Relaxed point defects in C2BN (Cm)

Each is one defect in a periodic cell, named by the atoms that it adds and removes. Nearby atoms may have rearranged, and its site needn't be the most stable one. Unless it was free, the lattice is the bulk crystal's, which may come from another functional.

B in place of one C atom (B49C95N48, charge -1), relaxed in r2SCAN+rVV10:
192
Lattice="-4.9893 7.4657 -8.4251 -4.9893 -7.4657 -8.4251 -13.382 0 -0.0094" pbc="T T T"
C -16.926 0.005 -15.484
C -10.2 -0.045 -15.505
N -20.321 -1.27 -15.416
N -13.607 -1.269 -15.405
N -20.317 1.269 -15.414
N -13.603 1.27 -15.405
C -17.08 -1.216 -14.758
C -10.358 -1.232 -14.759
C -17.083 1.225 -14.76
B -10.358 1.255 -14.756
B -20.49 0 -14.699
B -13.745 0.001 -14.685
C -20.708 -2.521 -13.389
C -14.004 -2.52 -13.382
C -17.354 -1.206 -13.382
C -10.634 -1.213 -13.363
C -17.359 1.215 -13.383
C -20.704 2.52 -13.388
C -13.999 2.521 -13.381
N -20.765 -0.001 -13.302
N -14.04 0 -13.292
C -10.644 1.222 -13.3
C -17.49 0.005 -12.695
C -10.774 0.004 -12.656
B -17.534 -2.482 -12.614
B -10.827 -2.477 -12.606
B -14.175 -1.244 -12.611
B -7.516 -1.244 -12.612
B -14.17 1.244 -12.611
B -7.519 1.243 -12.613
B -17.539 2.489 -12.614
B -10.832 2.491 -12.574
C -14.427 -3.732 -11.275
C -7.737 -3.732 -11.271
C -17.776 0.005 -11.277
C -14.428 3.732 -11.276
C -7.74 3.732 -11.271
N -17.817 -4.996 -11.197
N -11.126 -4.996 -11.189
N -17.815 -2.453 -11.204
N -11.118 -2.461 -11.181
N -14.461 -1.268 -11.197
N -7.788 -1.268 -11.194
C -11.074 -0.003 -11.24
N -14.456 1.269 -11.196
N -7.785 1.269 -11.193
N -17.819 2.465 -11.202
N -11.127 2.477 -11.158
N -17.813 4.994 -11.205
N -11.126 5.009 -11.184
C -14.584 -4.954 -10.55
C -17.929 -1.215 -10.552
C -17.931 1.225 -10.554
C -14.587 4.954 -10.551
C -7.885 -4.954 -10.544
B -17.967 -3.722 -10.486
B -11.276 -3.725 -10.47
C -14.579 -2.511 -10.55
C -7.897 -2.51 -10.547
C -11.231 -1.222 -10.524
B -14.611 0 -10.478
B -7.937 0 -10.476
C -11.235 1.227 -10.522
C -14.576 2.511 -10.549
C -7.894 2.51 -10.546
B -17.969 3.731 -10.482
B -11.279 3.741 -10.457
C -7.89 4.953 -10.545
C -18.195 -6.253 -9.17
C -11.517 -6.248 -9.163
C -14.861 -4.944 -9.172
C -8.156 -4.944 -9.164
C -14.855 -2.52 -9.172
C -8.17 -2.52 -9.167
C -18.203 -1.201 -9.174
C -18.205 1.216 -9.176
C -14.851 2.52 -9.17
C -8.167 2.52 -9.166
C -14.863 4.945 -9.173
C -8.161 4.945 -9.166
C -18.188 6.238 -9.185
C -11.514 6.259 -9.162
N -18.251 -3.711 -9.101
N -11.565 -3.729 -9.074
C -11.51 -1.211 -9.147
N -14.902 0.001 -9.084
N -8.219 0 -9.079
C -11.515 1.216 -9.145
N -18.252 3.726 -9.089
N -11.568 3.74 -9.063
C -14.991 -3.732 -8.485
C -8.297 -3.732 -8.48
C -18.338 0.009 -8.485
C -11.647 0.002 -8.463
C -14.991 3.733 -8.485
C -8.298 3.733 -8.48
B -15.046 -6.221 -8.403
B -8.326 -6.221 -8.393
B -11.697 -4.973 -8.395
B -4.993 -4.954 -8.396
B -11.693 -2.487 -8.388
B -5.001 -2.475 -8.395
B -15.035 -1.244 -8.402
B -8.352 -1.244 -8.398
B -15.031 1.244 -8.401
B -8.348 1.244 -8.398
B -11.697 2.493 -8.383
B -5.003 2.488 -8.396
B -11.695 4.984 -8.39
B -4.991 4.97 -8.393
B -15.05 6.221 -8.404
B -8.333 6.221 -8.394
C -15.279 -3.733 -7.065
C -8.587 -3.733 -7.06
C -5.243 0.012 -7.055
C -15.279 3.732 -7.065
C -8.585 3.733 -7.06
N -11.98 -4.999 -6.981
N -5.268 -4.924 -7.002
N -11.977 -2.463 -6.975
N -5.283 -2.434 -6.977
N -15.317 -1.268 -6.988
N -8.634 -1.268 -6.983
C -11.936 0.002 -7.048
N -15.314 1.269 -6.987
N -8.63 1.269 -6.982
N -11.98 2.468 -6.971
N -5.283 2.464 -6.98
N -11.977 5.008 -6.977
N -5.267 4.981 -6.977
C -15.436 -4.955 -6.341
C -8.738 -4.955 -6.335
B -12.131 -3.731 -6.263
B -5.428 -3.708 -6.261
C -15.432 -2.512 -6.34
C -8.747 -2.512 -6.336
C -12.089 -1.22 -6.326
C -5.396 -1.205 -6.329
B -15.468 0 -6.268
B -8.785 0 -6.265
C -12.092 1.224 -6.324
C -5.398 1.229 -6.331
C -15.429 2.511 -6.339
C -8.742 2.511 -6.335
B -12.13 3.738 -6.258
B -5.43 3.729 -6.257
C -15.44 4.954 -6.342
C -8.737 4.955 -6.335
C -15.708 -2.521 -4.962
C -9.025 -2.52 -4.958
C -12.364 -1.211 -4.951
C -5.674 1.218 -4.951
C -15.702 2.52 -4.96
C -9.019 2.521 -4.956
N -12.417 -3.734 -4.871
N -5.718 -3.722 -4.854
C -5.673 -1.202 -4.947
N -15.755 0 -4.874
N -9.073 0 -4.87
C -12.367 1.215 -4.95
N -12.416 3.738 -4.865
N -5.718 3.733 -4.861
C -15.845 -3.734 -4.276
C -9.151 -3.733 -4.271
C -12.499 0.002 -4.262
C -5.808 0.007 -4.262
C -15.843 3.733 -4.276
C -9.151 3.734 -4.27
B -12.544 -2.49 -4.189
B -5.85 -2.486 -4.18
B -9.205 -1.245 -4.189
B -2.505 -1.245 -4.183
B -9.2 1.245 -4.188
B -2.5 1.244 -4.181
B -12.548 2.491 -4.182
B -5.853 2.494 -4.181
N -9.487 -1.269 -2.774
N -2.785 -1.269 -2.767
C -12.783 -0.003 -2.85
C -6.096 0.007 -2.841
N -9.483 1.269 -2.773
N -2.781 1.269 -2.766
C -12.933 -1.229 -2.132
C -6.249 -1.217 -2.117
B -9.639 0 -2.055
C -12.938 1.222 -2.119
C -6.251 1.228 -2.117
B -2.931 0 -2.046
N -9.928 0 -0.661
N -3.212 0 -0.651
C -13.33 -0.021 -0.065
C -6.659 0.005 -0.052
